Relaxed structures from a DFT study of the gas-phase oxidative addition RhCl(PF3) + NH3 → RhH(NH2)Cl(PF3)

They can include metastable forms and fragments. Learned potentials proposed many of the starting structures.

A free molecule (1 Cl, 3 F, 3 H, 1 N, 1 P and 1 Rh atoms, singlet), relaxed in ωB97X-D3(BJ):
10
pbc="F F F"
Rh 0.198 -0.899 -0.268
Cl -1.693 -2.241 -0.18
F -2.362 0.906 -0.364
P -1.105 0.55 0.452
F -0.519 1.976 0.628
F -1.711 0.35 1.857
H 0.126 -0.021 -1.484
N 2.07 -0.48 -0.295
H 2.52 -0.319 0.602
H 2.476 0.178 -0.949

The reactants' complex (1 Cl, 3 F, 3 H, 1 N, 1 P and 1 Rh atoms, triplet), relaxed in ωB97X-D3(BJ):
10
pbc="F F F"
Rh -0.424 -0.964 0.517
Cl -1.522 -1.343 2.54
F 1.965 -1.586 -1.602
P 0.547 -0.947 -1.431
F 0.871 0.447 -2.084
F -0.143 -1.597 -2.676
N -0.313 1.253 1.079
H 0.62 1.608 1.258
H -0.826 1.236 1.958
H -0.774 1.895 0.442
